Relaxed surfaces of Na2N21Sc24Sb6 (C2/m)

Miller indices refer to the conventional cell with roughly a = 16.8 Å, b = 3.2 Å, c = 28.1 Å, beta = 97.6°. A slab's termination, or an adsorbate's site, needn't be the most stable one. Unless it was free, the lattice is the bulk crystal's, which may come from another functional.

A (001) slab (42 N, 4 Na, 12 Sb and 48 Sc atoms), relaxed in r2SCAN:
106
Lattice="6.4536 0 0 -1.6134 8.3709 0 0 0 42.7695" pbc="T T F"
Na -0.007 0.046 7.627
Na 3.242 3.688 7.639
Sb 3.228 1.788 10.048
Sb 1.583 4.644 10.041
Sb 0.031 7.437 10.039
Sb -0.008 1.931 10.057
Sb 4.858 4.692 10.053
Sb 3.207 7.417 10.053
Sc 1.611 0.931 12.459
Sc 4.843 0.93 12.457
Sc -0.001 3.724 12.462
Sc 3.226 3.719 12.455
Sc 1.615 6.509 12.46
Sc 4.84 6.516 12.459
N 0.001 0.004 13.574
N 3.226 0.001 13.568
N 1.614 2.792 13.57
N 4.838 2.793 13.569
N 0.001 5.585 13.572
N 3.227 5.581 13.568
Sc 0 1.86 14.988
Sc 3.227 1.861 14.988
Sc 1.613 4.651 14.989
Sc 4.84 4.651 14.988
Sc 0 7.442 14.988
Sc 3.227 7.442 14.989
N 1.614 0.932 16.195
N 4.84 0.932 16.194
N 0 3.722 16.193
N 3.227 3.722 16.194
N 1.614 6.512 16.194
N 4.84 6.512 16.194
Sc 0 0.001 17.538
Sc 3.227 0.001 17.538
Sc 1.613 2.791 17.538
Sc 4.84 2.791 17.538
Sc 0 5.581 17.538
Sc 3.227 5.581 17.538
N 0 1.861 18.794
N 3.227 1.861 18.793
N 1.613 4.651 18.794
N 4.84 4.651 18.793
N 0 7.441 18.793
N 3.227 7.441 18.794
Sc 1.613 0.93 20.101
Sc 4.84 0.93 20.101
Sc 0 3.721 20.101
Sc 3.227 3.721 20.101
Sc 1.613 6.511 20.101
Sc 4.84 6.511 20.101
N 0 0 21.385
N 3.227 0 21.385
N 1.613 2.79 21.385
N 4.84 2.79 21.385
N 0 5.581 21.385
N 3.227 5.581 21.385
Sc 0 1.86 22.668
Sc 3.227 1.86 22.669
Sc 1.613 4.65 22.668
Sc 4.84 4.65 22.668
Sc 0 7.44 22.669
Sc 3.227 7.44 22.668
N 1.613 0.929 23.976
N 4.84 0.93 23.976
N 0 3.72 23.976
N 3.227 3.72 23.976
N 1.613 6.51 23.976
N 4.84 6.51 23.976
Sc 0 -0.001 25.231
Sc 3.227 -0.001 25.231
Sc 1.613 2.789 25.231
Sc 4.84 2.79 25.231
Sc 0 5.58 25.231
Sc 3.227 5.58 25.232
N 0.001 1.859 26.576
N 3.226 1.859 26.575
N 1.614 4.649 26.575
N 4.84 4.649 26.576
N 0 7.439 26.576
N 3.227 7.439 26.575
Sc 1.613 0.929 27.781
Sc 4.84 0.929 27.781
Sc 0 3.72 27.782
Sc 3.227 3.719 27.78
Sc 1.613 6.509 27.782
Sc 4.84 6.51 27.781
N 1.613 2.79 29.201
N 4.84 2.786 29.197
N 0.002 5.578 29.2
N 3.226 5.579 29.2
N 1.615 8.37 29.202
N 4.84 8.367 29.196
Sc 0 1.855 30.311
Sc 3.225 1.862 30.309
Sc 4.841 4.647 30.308
Sc 1.614 4.652 30.314
Sc -0.003 7.441 30.313
Sc 3.229 7.439 30.31
Sb 4.809 0.933 32.73
Sb 1.633 0.954 32.716
Sb -0.018 3.679 32.716
Sb 3.257 3.727 32.728
Sb 4.849 6.44 32.713
Sb 1.612 6.583 32.721
Na 1.598 4.683 35.13
Na 4.847 8.324 35.143

A (31-5) slab (105 N, 10 Na, 30 Sb and 120 Sc atoms), relaxed in r2SCAN with the first 141 atoms held:
265
Lattice="9.6695 0 0 -1.5999 30.373 0 0 0 29.9772" pbc="T T F"
N 1.604 0.225 11.754
N 4.827 0.225 11.754
N 8.05 0.226 11.754
N -0.015 11.625 11.869
N 3.207 11.625 11.869
N 6.431 11.626 11.869
Sc -0.01 1.795 12.086
Sc 3.213 1.795 12.086
Sc 6.436 1.795 12.086
Na 1.722 18.38 12.057
Sb -0.013 15.591 12.177
Sb 3.217 15.582 12.185
Sb 6.418 15.575 12.174
Sc 1.595 13.014 12.28
Sc 4.818 13.012 12.281
Sc 8.044 13.014 12.282
N 1.601 3.344 12.427
N 4.824 3.344 12.427
N 8.047 3.344 12.427
Sc 0.004 24.047 12.573
Sc 3.229 24.049 12.573
Sc 6.453 24.047 12.574
Sb 1.63 21.486 12.68
Sb 4.831 21.48 12.669
Sb 8.06 21.47 12.677
Sc -0.012 4.894 12.769
Sc 3.211 4.894 12.769
Sc 6.434 4.894 12.769
Na 6.326 18.681 12.797
N 1.617 25.436 12.985
N 4.841 25.437 12.986
N 8.063 25.436 12.985
N 1.598 6.463 13.101
N 4.821 6.463 13.101
N 8.044 6.463 13.101
Sc 0.003 27.108 13.272
Sc 3.226 27.108 13.272
Sc 6.449 27.108 13.272
Sc -0.014 7.988 13.453
Sc 3.209 7.987 13.453
Sc 6.432 7.988 13.453
N 1.615 28.587 13.645
N 4.838 28.587 13.645
N 8.061 28.587 13.645
N 1.595 9.589 13.771
N 4.818 9.59 13.771
N 8.041 9.59 13.771
Sc 0 30.189 13.963
Sc 3.223 30.189 13.963
Sc 6.447 30.189 13.963
Sc -0.016 11.068 14.144
Sc 3.207 11.068 14.143
Sc 6.43 11.069 14.143
N -0.012 1.34 14.315
N 3.212 1.34 14.315
N 6.435 1.34 14.315
N 1.592 12.74 14.43
N 4.816 12.74 14.43
N 8.039 12.74 14.431
Sc 1.598 2.91 14.647
Sc 4.821 2.91 14.647
Sc 8.044 2.91 14.647
Na 0.106 19.495 14.618
Sb 1.601 16.696 14.747
Sb 4.803 16.69 14.736
Sb 8.042 16.706 14.739
Sc -0.02 14.129 14.842
Sc 3.203 14.127 14.843
Sc 6.429 14.129 14.843
N -0.015 4.459 14.989
N 3.209 4.459 14.989
N 6.432 4.459 14.989
Sc 1.614 25.164 15.135
Sc 4.838 25.162 15.136
Sc 8.058 25.162 15.134
Sb 0.015 22.601 15.242
Sb 3.216 22.595 15.23
Sb 6.445 22.585 15.238
Sc 1.596 6.008 15.33
Sc 4.819 6.008 15.33
Sc 8.042 6.008 15.33
Na 4.711 19.796 15.359
N 0.002 26.551 15.547
N 3.225 26.551 15.547
N 6.448 26.551 15.547
N -0.017 7.578 15.662
N 3.206 7.578 15.662
N 6.429 7.578 15.662
Sc 1.611 28.223 15.834
Sc 4.834 28.223 15.834
Sc 8.057 28.222 15.834
Sc 1.594 9.102 16.015
Sc 4.817 9.102 16.015
Sc 8.04 9.102 16.015
N -0.001 29.701 16.207
N 3.222 29.702 16.206
N 6.446 29.701 16.207
N -0.02 10.704 16.332
N 3.203 10.704 16.332
N 6.426 10.704 16.332
Sc -0.015 0.93 16.524
Sc 3.208 0.931 16.524
Sc 6.431 0.93 16.524
Sc 1.591 12.183 16.705
Sc 4.815 12.183 16.705
Sc 8.038 12.183 16.705
N 1.596 2.455 16.877
N 4.82 2.455 16.877
N 8.043 2.455 16.877
N -0.023 13.854 16.992
N 3.2 13.855 16.992
N 6.424 13.855 16.992
Sc -0.017 4.025 17.209
Sc 3.206 4.025 17.209
Sc 6.429 4.024 17.209
Na 8.161 20.61 17.18
Sb -0.014 17.811 17.308
Sb 3.187 17.805 17.297
Sb 6.427 17.821 17.3
Sc 1.588 15.242 17.404
Sc 4.814 15.244 17.404
Sc 8.034 15.244 17.403
N 1.593 5.574 17.55
N 4.817 5.574 17.55
N 8.04 5.574 17.55
Sc -0.001 26.279 17.696
Sc 3.222 26.277 17.697
Sc 6.443 26.277 17.695
Sb 1.601 23.709 17.792
Sb 4.83 23.7 17.8
Sb 8.069 23.716 17.803
Sc -0.019 7.123 17.891
Sc 3.204 7.123 17.891
Sc 6.427 7.123 17.891
Na 3.096 20.911 17.92
N 1.61 27.666 18.108
N 4.833 27.666 18.108
N 8.056 27.665 18.108
N 1.591 8.693 18.223
N 4.814 8.693 18.223
N 8.037 8.692 18.223
Sb 4.863 20.596 5.207
Sb 2.298 19.728 6.495
Sb 7.348 19.649 6.632
Sc 3.273 22.34 7.131
Sc 6.403 22.294 7.178
Sc 0.015 22.066 7.273
Na 4.743 18.203 7.626
N 1.58 23.423 7.781
N 8.1 23.399 7.786
N 4.843 23.521 7.836
Sc 0.005 25.021 8.281
Sc 3.23 25.087 8.324
Sc 6.446 25.077 8.322
N 1.61 26.468 8.612
N 4.84 26.483 8.627
N 8.065 26.463 8.611
Sc 0.004 28.045 8.995
Sc 3.226 28.066 9.004
Sc 6.45 28.063 9.003
N 1.614 29.545 9.286
N 4.838 29.548 9.287
N 8.061 29.544 9.286
Sb 3.117 20.331 9.36
Sb 6.491 20.34 9.478
Sc 1.603 0.723 9.644
Sc 4.826 0.729 9.645
Sc 8.049 0.728 9.645
Sb 0.041 20.301 9.556
Sc 1.62 22.927 9.943
Sc 4.829 22.918 9.946
N -0.01 2.267 9.958
N 3.213 2.267 9.958
N 6.436 2.268 9.958
Na 8.246 17.514 10.002
Sc 8.067 22.924 9.95
Sc 1.601 3.809 10.313
Sc 4.824 3.811 10.313
Sc 8.047 3.81 10.313
N 0.004 24.355 10.385
N 3.222 24.367 10.394
N 6.455 24.357 10.394
N -0.012 5.375 10.635
N 3.211 5.375 10.635
N 6.434 5.375 10.635
Sc 1.612 26.006 10.769
Sc 4.838 26.013 10.781
Sc 8.066 26.006 10.767
Sc 1.598 6.894 10.985
Sc 4.821 6.895 10.985
Sc 8.045 6.895 10.985
N 0.003 27.515 11.1
N 3.226 27.52 11.104
N 6.452 27.518 11.104
N -0.015 8.49 11.304
N 3.209 8.49 11.305
N 6.432 8.491 11.305
Sc 1.614 29.085 11.45
Sc 8.062 29.085 11.449
Sc 4.838 29.088 11.451
Sc 1.596 9.969 11.628
Sc 4.819 9.97 11.628
Sc 8.042 9.97 11.628
Sc -0.002 29.321 18.349
Sc 3.221 29.322 18.35
Sc 6.445 29.321 18.349
Sc -0.02 10.203 18.526
Sc 3.203 10.206 18.528
Sc 6.425 10.206 18.528
N -0.014 0.427 18.672
N 3.209 0.428 18.673
N 6.432 0.428 18.673
N 1.592 11.771 18.873
N 4.814 11.776 18.877
N 8.035 11.773 18.874
Sc 1.596 2.023 18.992
Sc 4.819 2.024 18.992
Sc 8.042 2.023 18.992
Sc -0.021 13.278 19.196
Sc 3.205 13.285 19.208
Sc 6.421 13.285 19.21
N -0.017 3.543 19.342
N 3.206 3.543 19.342
N 6.43 3.543 19.342
N 1.595 14.924 19.583
N 4.813 14.936 19.593
N 8.032 14.934 19.583
Sc 1.593 5.107 19.664
Sc 4.817 5.109 19.665
Sc 8.04 5.108 19.664
N -0.019 6.65 20.019
N 3.204 6.651 20.019
N 6.427 6.651 20.019
Sc -0.012 16.373 20.031
Sc 3.198 16.364 20.034
Sc 6.42 16.367 20.027
Na 6.241 21.777 19.975
Sc 1.592 8.189 20.332
Sc 4.814 8.195 20.334
Sc 8.037 8.19 20.332
Sb 4.776 18.99 20.421
Sb 7.996 18.951 20.5
Sb 1.701 18.96 20.617
N -0.021 9.743 20.691
N 3.203 9.746 20.691
N 6.426 9.747 20.692
Sc 1.591 11.225 20.973
Sc 4.814 11.246 20.982
Sc 8.037 11.228 20.974
N -0.023 12.808 21.35
N 3.207 12.823 21.365
N 6.421 12.828 21.366
Sc 1.587 14.204 21.654
Sc 8.041 14.214 21.655
Sc 4.813 14.27 21.697
N -0.026 15.77 22.142
N 3.238 15.868 22.196
N 6.387 15.892 22.191
Na 0.075 21.088 22.351
Sc 4.802 17.225 22.704
Sc 1.544 16.951 22.846
Sc 8.084 16.997 22.8
Sb 7.139 19.642 23.346
Sb 2.519 19.563 23.482
Sb -0.046 18.695 24.77

A (403) slab (63 N, 6 Na, 18 Sb and 72 Sc atoms), relaxed in r2SCAN with the first 65 atoms held:
159
Lattice="3.2268 0 0 -1.6134 64.4827 0 0 0 26.7913" pbc="T T F"
N 0 31.902 11.287
N 1.613 52.108 11.307
Sc 0 53.802 11.398
Sc 1.613 33.456 11.456
Sb 1.613 48.14 11.453
N 0 35.085 11.585
N 1.613 55.313 11.591
Sb 0 42.257 11.723
Sc 0 56.941 11.72
Sc 1.613 36.595 11.778
N 0 38.29 11.869
N 1.613 58.495 11.889
Sc 0 60.093 12.034
Sc 1.613 39.715 12.111
N 1.613 61.671 12.191
Sc 0 19.144 12.267
Sc 0 63.249 12.347
N 0 0.364 12.492
N 1.613 20.569 12.512
Sc 0 22.263 12.603
Sc 1.613 1.918 12.661
Sb 1.613 16.614 12.681
N 0 3.547 12.79
N 1.613 23.774 12.796
Sb 0 10.721 12.905
Sc 0 25.403 12.925
Sc 1.613 5.057 12.984
N 0 6.752 13.075
N 1.613 26.957 13.094
Sc 0 28.555 13.24
Sc 1.613 8.179 13.318
Na 0 13.953 13.314
N 1.613 30.133 13.396
Na 0 46.312 13.477
Sc 1.613 52.086 13.473
Sc 0 31.71 13.552
N 1.613 33.308 13.698
N 0 53.513 13.717
Sc 1.613 55.208 13.808
Sc 0 34.862 13.866
Sb 0 49.544 13.886
N 1.613 36.491 13.995
N 0 56.718 14.001
Sb 1.613 43.651 14.11
Sc 1.613 58.347 14.13
Sc 0 38.002 14.188
N 1.613 39.696 14.279
N 0 59.901 14.299
Sc 1.613 61.499 14.445
Sc 0 41.121 14.524
N 0 63.077 14.601
Sc 1.613 20.55 14.681
Sc 0 0.172 14.757
N 1.613 1.77 14.903
N 0 21.975 14.923
Sc 1.613 23.67 15.013
Sc 0 3.324 15.072
Sb 0 18.008 15.069
N 1.613 4.952 15.2
N 0 25.18 15.206
Sb 1.613 12.125 15.338
Sc 1.613 26.809 15.335
Sc 0 6.463 15.394
N 1.613 8.157 15.484
N 0 28.363 15.504
Sb 1.613 14.069 7.242
Sc 0 16.572 7.292
N 1.613 17.91 7.653
Sc 0 19.609 7.913
N 1.613 21.056 8.052
Sc 0 22.703 8.25
N 1.613 24.213 8.371
Sb 0 46.859 8.427
Sc 0 25.82 8.552
Sc 1.613 49.358 8.635
N 1.613 27.373 8.678
Sc 0 28.944 8.849
N 0 50.737 8.91
N 1.613 30.53 8.973
Sc 0 32.061 9.137
Sb 1.613 40.701 9.068
Sc 1.613 52.459 9.114
Na 0 11.863 9.18
N 0 53.927 9.226
N 1.613 33.685 9.269
Sc 0 35.163 9.436
Na 1.613 44.044 9.372
Sc 1.613 55.587 9.424
N 0 57.115 9.545
N 1.613 36.829 9.551
Sc 0 38.202 9.641
Sc 1.613 58.725 9.729
Sc 1.613 17.733 9.827
N 0 60.291 9.862
Sb 0 15.139 9.975
Sc 1.613 61.87 10.035
N 0 19.214 10.068
Sb 1.613 9.149 10.24
Sc 1.613 20.884 10.243
N 0 63.459 10.171
Sc 0 0.521 10.34
N 0 22.424 10.399
N 1.613 2.138 10.472
Sc 0 3.62 10.641
Sc 1.613 24.03 10.563
N 1.613 5.287 10.748
N 0 25.595 10.703
Sc 0 6.653 10.847
Sc 1.613 27.176 10.868
N 0 28.752 11.005
Sc 0 50.667 11.07
Sc 1.613 30.32 11.169
Sc 1.613 29.945 15.622
Sc 0 9.598 15.721
N 0 31.513 15.787
Sc 1.613 33.089 15.923
Sc 0 53.612 15.944
N 1.613 54.978 16.043
N 0 34.67 16.088
Sc 1.613 36.235 16.228
Sc 0 56.645 16.151
N 1.613 58.127 16.32
N 0 37.841 16.393
Sc 1.613 39.381 16.548
Sc 0 59.744 16.451
Sb 1.613 51.116 16.552
N 1.613 61.289 16.62
N 0 41.051 16.723
Sb 0 45.126 16.816
Sc 0 62.878 16.756
N 1.613 64.457 16.929
Sc 1.613 42.532 16.964
Sc 1.613 1.54 17.062
Sc 0 22.063 17.15
N 0 3.15 17.247
N 1.613 23.436 17.241
Sc 1.613 4.679 17.367
Na 1.613 16.221 17.42
Sc 0 25.102 17.356
N 1.613 26.58 17.522
N 0 6.338 17.566
Na 0 48.402 17.611
Sc 1.613 7.806 17.678
Sb 1.613 19.564 17.723
Sc 0 28.204 17.655
N 1.613 29.735 17.818
N 0 9.528 17.882
Sc 0 31.321 17.943
N 1.613 32.892 18.114
Sc 1.613 10.907 18.157
Sc 0 34.445 18.239
Sb 0 13.406 18.364
N 1.613 36.052 18.42
Sc 0 37.562 18.541
N 1.613 39.209 18.739
Sc 0 40.656 18.878
N 1.613 42.355 19.138
Sc 0 43.693 19.499
Sb 1.613 46.196 19.55

A (001) slab (21 N, 2 Na, 6 Sb and 24 Sc atoms), relaxed in r2SCAN:
53
Lattice="3.2268 0 0 -1.6134 8.3709 0 0 0 42.73" pbc="T T F"
Na 0 3.734 7.563
Sb 0 1.807 10.024
Sb 0 7.452 9.97
Sb 1.613 4.689 10.058
Sc 1.613 0.926 12.439
Sc 0 3.717 12.435
Sc 1.613 6.524 12.44
N 0 5.584 13.546
N 0 0.003 13.556
N 1.613 2.791 13.55
Sc 0 1.862 14.969
Sc 1.613 4.651 14.966
Sc 0 7.442 14.972
N 1.613 0.932 16.175
N 0 3.722 16.173
N 1.613 6.511 16.174
Sc 0 0.001 17.52
Sc 1.613 2.791 17.519
Sc 0 5.581 17.518
N 0 1.861 18.773
N 1.613 4.651 18.773
N 0 7.441 18.774
Sc 1.613 0.931 20.082
Sc 0 3.721 20.081
Sc 1.613 6.511 20.081
N 0 0 21.365
N 1.613 2.79 21.365
N 0 5.58 21.365
Sc 0 1.86 22.649
Sc 1.613 4.65 22.649
Sc 0 7.44 22.648
N 1.613 0.929 23.956
N 0 3.72 23.957
N 1.613 6.51 23.957
Sc 1.613 2.79 25.212
Sc 0 5.58 25.211
Sc -1.613 8.37 25.21
N 0 1.859 26.556
N 1.613 4.648 26.557
N 0 7.439 26.555
Sc 1.613 0.929 27.758
Sc 0 3.72 27.764
Sc 1.613 6.509 27.761
N 1.613 2.787 29.184
N 0 5.58 29.18
N 1.613 8.368 29.174
Sc 0 1.847 30.29
Sc 1.613 4.654 30.295
Sc 0 7.445 30.291
Sb 0 3.682 32.672
Sb 1.613 6.564 32.706
Sb 1.613 0.919 32.76
Na 1.613 4.637 35.167

A (101) slab (42 N, 4 Na, 12 Sb and 48 Sc atoms), relaxed in r2SCAN with the first 35 atoms held:
106
Lattice="3.2268 0 0 0 34.5399 0 0 0 27.5594" pbc="T T F"
Sb 0 6.932 11.971
N 0 3.001 12.532
Sc 1.613 1.307 12.619
Sc 1.613 4.444 12.623
Sc 1.613 29.524 12.644
N 0 31.128 12.622
Sc 1.613 32.691 12.627
N 0 34.324 12.585
Sc 1.613 16.89 12.683
Sc 1.613 20.029 12.689
N 0 21.552 12.724
Sc 1.613 23.185 12.681
N 0 24.748 12.686
Sc 1.613 26.353 12.664
N 0 27.938 12.654
N 0 18.334 12.776
Na 0 11.148 13.291
Sb 0 14.405 13.36
Sb 1.613 8.568 14.199
N 1.613 1.435 14.834
N 1.613 4.652 14.781
Sc 0 2.958 14.869
Sc 0 6.095 14.876
Sc 0 18.543 14.932
Sc 0 21.68 14.939
Sc 0 24.836 14.931
N 1.613 26.399 14.936
Sc 0 28.003 14.914
N 1.613 29.589 14.904
Sc 0 31.174 14.894
N 1.613 32.778 14.872
Sc 0 34.342 14.877
N 1.613 19.985 15.027
N 1.613 23.202 14.973
Sb 1.613 16.069 15.608
Sb 0 3.507 7.305
Sc 1.613 13.761 8.05
Sc 1.613 1.005 8.085
N 0 34.18 8.131
Sb 0 11.25 8.152
N 0 15.137 8.245
N 0 27.872 8.226
Sc 1.613 29.408 8.237
N 0 31.035 8.195
Sc 1.613 32.506 8.205
Sc 1.613 16.873 8.313
N 0 18.324 8.292
Sc 1.613 19.998 8.316
N 0 21.511 8.274
Sc 1.613 23.136 8.289
N 0 24.696 8.25
Sc 1.613 26.277 8.262
Sb 1.613 5.26 9.548
Na 1.613 8.72 9.578
N 1.613 1.328 10.264
Sc 0 2.771 10.328
Sc 0 15.225 10.423
N 1.613 23.136 10.448
N 1.613 26.31 10.421
Sc 0 27.889 10.432
N 1.613 29.481 10.395
Sc 0 31.045 10.414
N 1.613 32.658 10.358
Sc 0 34.192 10.379
N 1.613 16.716 10.498
Sc 0 18.404 10.491
N 1.613 19.949 10.478
Sc 0 21.567 10.477
Sc 0 24.728 10.453
Sb 1.613 12.635 10.823
Sb 0 10.292 16.652
Sc 1.613 1.426 17.082
N 0 3.043 17.082
Sc 1.613 4.59 17.07
N 0 6.275 17.061
Sc 1.613 7.767 17.147
Na 0 13.498 17.112
Sc 1.613 26.487 17.141
Sc 1.613 29.642 17.125
N 0 31.223 17.135
Sc 1.613 32.803 17.105
N 0 34.396 17.11
Sc 1.613 23.337 17.191
N 0 24.877 17.201
N 0 28.054 17.161
Sc 1.613 20.226 17.268
N 0 21.661 17.324
Sb 0 17.728 17.844
Sc 0 2.997 19.243
N 1.613 1.487 19.285
N 1.613 4.679 19.269
Sc 0 6.13 19.25
N 1.613 7.879 19.306
Sc 0 28.13 19.318
N 1.613 29.67 19.33
Sc 0 31.256 19.295
N 1.613 32.842 19.307
Sc 0 34.397 19.269
N 1.613 23.389 19.437
Sc 0 25.044 19.353
N 1.613 26.517 19.361
Sc 0 9.271 19.493
Sb 1.613 11.812 19.521
Sc 0 22.028 19.528
Na 1.613 16.66 20.219
Sb 1.613 19.686 20.447

A (101) slab (63 N, 6 Na, 18 Sb and 72 Sc atoms), relaxed in r2SCAN with the first 20 atoms held:
159
Lattice="3.2268 0 0 0 34.5399 0 0 0 34.3088" pbc="T T F"
Sb 1.613 16.069 15.608
Sb 0 10.232 16.448
Na 0 13.489 16.516
N 0 6.303 17.032
Sc 1.613 1.452 17.127
N 0 3.085 17.084
Sc 1.613 4.608 17.119
Sc 1.613 7.747 17.125
Sc 1.613 32.825 17.144
N 0 34.429 17.121
Sc 1.613 20.193 17.185
Sc 1.613 23.33 17.189
N 0 24.853 17.223
Sc 1.613 26.486 17.18
N 0 28.049 17.186
Sc 1.613 29.653 17.164
N 0 31.239 17.154
N 0 21.636 17.276
Sb 0 17.706 17.837
Sb 1.613 11.883 18.72
Sb 0 3.404 7.194
Sb 0 11.29 7.901
Sc 1.613 13.812 7.943
Sc 1.613 0.946 8.048
N 0 34.129 8.134
N 0 15.183 8.178
N 0 31.005 8.239
Sc 1.613 32.463 8.23
Sc 1.613 16.922 8.288
N 0 18.361 8.302
N 0 21.536 8.325
N 0 24.705 8.316
Sc 1.613 26.28 8.329
N 0 27.863 8.289
Sc 1.613 29.387 8.294
Sc 1.613 20.037 8.353
Sc 1.613 23.158 8.35
Sb 1.613 5.24 9.44
Na 1.613 8.793 9.384
N 1.613 1.309 10.228
Sc 0 2.745 10.253
Sc 0 15.235 10.35
N 1.613 32.648 10.383
Sc 0 34.17 10.379
N 1.613 16.719 10.474
Sc 0 18.417 10.509
N 1.613 19.96 10.514
Sc 0 21.582 10.536
N 1.613 23.148 10.509
Sc 0 24.739 10.525
N 1.613 26.318 10.487
Sc 0 27.89 10.503
N 1.613 29.481 10.451
Sc 0 31.032 10.466
Sb 1.613 12.634 10.683
Sb 0 6.9 11.734
N 0 3.006 12.445
Sc 1.613 4.445 12.527
Sc 1.613 1.32 12.593
N 0 34.338 12.587
Sc 1.613 16.848 12.674
Sc 1.613 20.022 12.743
Sc 1.613 26.365 12.747
N 0 27.953 12.721
Sc 1.613 29.536 12.721
N 0 31.14 12.673
Sc 1.613 32.705 12.67
N 0 18.321 12.777
N 0 21.568 12.769
Sc 1.613 23.194 12.759
N 0 24.768 12.751
Na 0 11.109 13.084
Sb 0 14.308 13.199
Sb 1.613 8.564 14.15
N 1.613 4.661 14.718
N 1.613 1.454 14.808
Sc 0 2.98 14.843
Sc 0 6.107 14.828
Sc 0 18.521 14.94
N 1.613 29.601 14.933
Sc 0 31.19 14.924
N 1.613 32.795 14.881
Sc 0 34.365 14.882
N 1.613 19.982 15.035
Sc 0 21.667 14.973
N 1.613 23.21 15.004
Sc 0 24.834 14.972
N 1.613 26.41 14.973
Sc 0 28.011 14.955
N 1.613 1.528 19.335
Sc 0 3.105 19.334
N 1.613 4.728 19.304
Sc 0 6.271 19.334
N 1.613 7.955 19.27
Sc 0 9.415 19.363
Sc 0 28.111 19.434
N 1.613 29.68 19.432
Sc 0 31.284 19.388
N 1.613 32.876 19.375
Sc 0 34.467 19.353
Sc 0 21.829 19.471
Sc 0 24.96 19.462
N 1.613 26.482 19.51
N 1.613 23.28 19.582
Na 1.613 16.196 20.214
Sb 1.613 19.356 20.152
Sb 0 13.604 21.092
Sc 1.613 4.746 21.548
N 0 6.371 21.538
N 0 9.614 21.53
Sc 1.613 1.575 21.56
N 0 3.171 21.556
Sc 1.613 7.916 21.564
Sc 1.613 11.082 21.632
Sc 1.613 29.768 21.649
N 0 31.337 21.638
Sc 1.613 32.942 21.588
N 0 34.526 21.586
Sc 1.613 26.611 21.736
N 0 28.132 21.736
Sc 1.613 23.487 21.768
N 0 24.919 21.888
Sb 0 20.962 22.477
Sb 1.613 15.235 23.52
Sc 0 0.054 23.803
N 1.613 1.626 23.819
Sc 0 3.204 23.781
N 1.613 4.794 23.799
Sc 0 6.359 23.771
N 1.613 7.982 23.796
Sc 0 9.521 23.8
N 1.613 11.214 23.834
Sc 0 31.45 23.843
N 1.613 29.834 23.931
N 1.613 33.004 23.855
Sc 0 12.697 23.96
Sc 0 28.307 23.952
Na 1.613 18.421 24.115
Sc 0 25.189 24.11
N 1.613 26.622 24.12
Sb 1.613 22.668 24.675
N 0 0.089 26.017
Sc 1.613 1.666 25.977
N 0 3.243 25.991
Sc 1.613 4.785 25.957
N 0 6.411 25.984
Sc 1.613 7.906 25.957
N 0 9.588 26.009
Sc 1.613 11.026 26.023
Sc 1.613 33.103 26.013
N 0 12.776 26.119
Sc 1.613 30.038 26.083
N 0 31.496 26.07
N 0 28.39 26.191
Sc 1.613 14.161 26.345
Sc 1.613 27.037 26.323
Sb 0 16.701 26.488
Na 0 21.761 27.118
Sb 0 24.751 27.319

A (201) slab (42 N, 4 Na, 12 Sb and 48 Sc atoms), relaxed in r2SCAN with the first 65 atoms held:
106
Lattice="3.2268 0 0 -1.6134 30.3486 0 0 0 32.5584" pbc="T T F"
N 0 26.123 11.759
N 0 7.173 11.893
Sc 1.613 27.692 12.094
Sb 0 11.133 12.198
Sc 1.613 8.56 12.305
N 0 29.24 12.437
Sc 0 19.573 12.568
Sb 1.613 17.011 12.677
Sc 0 0.439 12.78
Na 0 14.294 12.989
N 1.613 20.958 12.981
N 1.613 2.008 13.115
Sc 0 22.63 13.273
Sc 0 3.531 13.468
N 1.613 24.107 13.645
N 1.613 5.133 13.789
Sc 0 25.709 13.966
Sc 0 6.61 14.161
N 1.613 27.232 14.319
N 1.613 8.281 14.453
Sc 0 28.801 14.654
Sb 1.613 12.238 14.781
Sc 0 9.668 14.863
N 0 0 14.997
Sc 1.613 20.681 15.132
Sb 0 18.111 15.214
Sc 1.613 1.548 15.34
N 0 22.067 15.542
N 0 3.117 15.675
Sc 1.613 23.739 15.833
Sc 1.613 4.64 16.028
N 0 25.216 16.205
N 0 6.242 16.35
Sc 1.613 26.818 16.527
Sc 1.613 7.719 16.722
N 0 28.34 16.88
N 0 9.39 17.013
Na 1.613 16.055 17.006
Sc 1.613 29.909 17.215
Sb 0 13.337 17.317
Sc 1.613 10.776 17.427
N 1.613 1.109 17.558
Sc 0 21.788 17.689
Sb 1.613 19.215 17.797
Sc 0 2.657 17.901
N 1.613 23.176 18.101
N 1.613 4.226 18.236
Sc 0 24.848 18.393
Sc 0 5.749 18.589
N 1.613 26.324 18.766
N 1.613 7.351 18.91
Sc 0 27.926 19.088
Sc 0 8.827 19.283
N 1.613 29.449 19.44
N 1.613 10.499 19.575
Sc 1.613 0.669 19.775
Sb 1.613 14.46 19.879
Sc 0 11.887 19.987
N 0 2.218 20.118
Sc 1.613 22.899 20.249
Sb 0 20.338 20.359
Sc 1.613 3.766 20.461
Na 1.613 17.62 20.67
N 0 24.284 20.663
N 0 5.335 20.796
Sb 1.613 15.156 6.889
Sc 0 17.613 7.324
N 1.613 18.904 7.841
Sc 0 20.551 8.3
N 1.613 21.966 8.607
Na 0 12.801 8.651
Sc 0 23.574 8.997
N 1.613 25.057 9.285
Sb 1.613 10.171 9.693
Sc 0 26.624 9.651
Sb 0 15.88 9.804
Sc 1.613 18.467 9.973
N 1.613 28.159 9.963
Sc 0 29.71 10.323
N 0 19.898 10.398
N 0 0.922 10.647
Sc 1.613 21.537 10.769
Sc 1.613 2.448 10.999
N 0 23.039 11.097
N 0 4.038 11.324
Sc 1.613 24.612 11.453
Sc 1.613 5.533 11.633
Sc 1.613 25.943 20.91
Sc 1.613 6.847 21.099
N 0 27.418 21.235
N 0 8.419 21.456
Sc 1.613 29.017 21.556
Sc 1.613 9.928 21.78
N 1.613 0.185 21.909
Sc 0 1.75 22.232
N 0 11.58 22.157
N 1.613 3.296 22.591
Sc 1.613 13.041 22.585
Sc 0 4.833 22.903
Sb 0 15.634 23.215
N 1.613 6.396 23.269
Sc 0 7.877 23.551
N 1.613 9.484 23.942
Sc 0 10.878 24.241
N 1.613 12.521 24.768
Sc 0 13.713 25.274
